Relaxed crystal structures

Bi2O2S (Pnnm), relaxed in rev-vdW-DF2:
{"group": "Pnnm", "cell": {"a": 3.861, "b": 12.03, "c": 3.851}, "sites": [["Bi", "4g", 0.0383, 0.3571, 0], ["O", "4g", 0.5278, 0.2502, 0], ["S", "2a", 0, 0, 0]]}

BaBi2O6 (P-31m), relaxed in rev-vdW-DF2:
{"group": "P-31m", "cell": {"a": 5.659, "c": 5.728}, "sites": [["Ba", "1a", 0, 0, 0], ["Bi", "2d", "1/3", "2/3", 0.5], ["O", "6k", 0.3799, 0, 0.2899]]}

Pb2Bi2O4S (Cmmm), relaxed in rev-vdW-DF2:
{"group": "Cmmm", "cell": {"a": 5.497, "b": 12.679, "c": 5.64}, "sites": [["Bi", "4i", 0, 0.3394, 0], ["Pb", "4j", 0, 0.141, 0.5], ["O", "8m", 0.25, 0.25, 0.2455], ["S", "2a", 0, 0, 0]]}

Pb2Bi2O4S (P2/m), relaxed in rev-vdW-DF2:
{"group": "P2/m", "cell": {"a": 5.549, "b": 5.66, "c": 6.538, "beta": 105.9}, "sites": [["Bi", "2m", 0.6972, 0, 0.3204], ["Pb", "2n", 0.1845, 0.5, 0.2826], ["O", "2k", 0, 0.2449, 0.5], ["O", "2l", 0.5, 0.2496, 0.5], ["S", "1a", 0, 0, 0]]}

As2O2S (Pmn21), relaxed in rev-vdW-DF2:
{"group": "Pmn2_1", "cell": {"a": 10.61, "b": 4.266, "c": 4.122}, "sites": [["As", "4b", 0.1512, 0.137, 0], ["O", "4b", 0.2621, 0.2001, 0.33], ["S", "2a", 0, 0.8424, 0.2745]]}

ThOS (P4/nmm), relaxed in rev-vdW-DF2:
{"group": "P4/nmm", "origin": 2, "cell": {"a": 3.965, "c": 6.76}, "sites": [["Th", "2c", 0.25, 0.25, 0.2002], ["O", "2a", 0.75, 0.25, 0], ["S", "2c", 0.25, 0.25, 0.6385]]}

NaBi3O6 (C2/m), relaxed in rev-vdW-DF2:
{"group": "C2/m", "cell": {"a": 5.988, "b": 10.865, "c": 6.082, "beta": 111.89}, "sites": [["Bi", "2a", 0, 0, 0], ["Bi", "4g", 0, 0.3371, 0], ["Na", "2d", 0, 0.5, 0.5], ["O", "4i", 0.7423, 0, 0.1904], ["O", "8j", 0.2356, 0.1389, 0.2037]]}

Si2O3S (C2), relaxed in rev-vdW-DF2:
{"group": "C2", "cell": {"a": 8.834, "b": 4.799, "c": 5.288, "beta": 119.19}, "sites": [["Si", "4c", 0.8697, 0.053, 0.1107], ["O", "2a", 0, -0.0693, 0], ["O", "4c", 0.747, 0.2941, 0.8804], ["S", "2b", 0, 0.2865, 0.5]]}

YBi3O4S2 (Cm), relaxed in rev-vdW-DF2:
{"group": "Cm", "cell": {"a": 12.469, "b": 3.809, "c": 7.682, "beta": 106.62}, "sites": [["Y", "2a", 0.107, 0, 0.0535], ["Bi", "2a", 0.109, 0, 0.5509], ["Bi", "2a", 0.3956, 0, 0.2041], ["Bi", "2a", 0.3982, 0, 0.7134], ["O", "2a", 0.5016, 0, 0.0035], ["O", "2a", 0.499, 0, 0.5063], ["O", "2a", 0.0032, 0, 0.2559], ["O", "2a", 1.0005, 0, 0.7557], ["S", "2a", 0.7368, 0, 0.3546], ["S", "2a", 0.7417, 0, 0.8922]]}

Bi2O2S (I4/mmm), relaxed in LDA:
{"group": "I4/mmm", "cell": {"a": 3.787, "c": 11.797}, "sites": [["Bi", "4e", 0, 0, 0.358], ["O", "4d", 0, 0.5, 0.25], ["S", "2a", 0, 0, 0]]}

Bi2O2S (Pnnm), relaxed in optB86b-vdW:
{"group": "Pnnm", "cell": {"a": 3.848, "b": 12.011, "c": 3.846}, "sites": [["Bi", "4g", 0.0198, 0.3573, 0], ["O", "4g", 0.5144, 0.25, 0], ["S", "2a", 0, 0, 0]]}
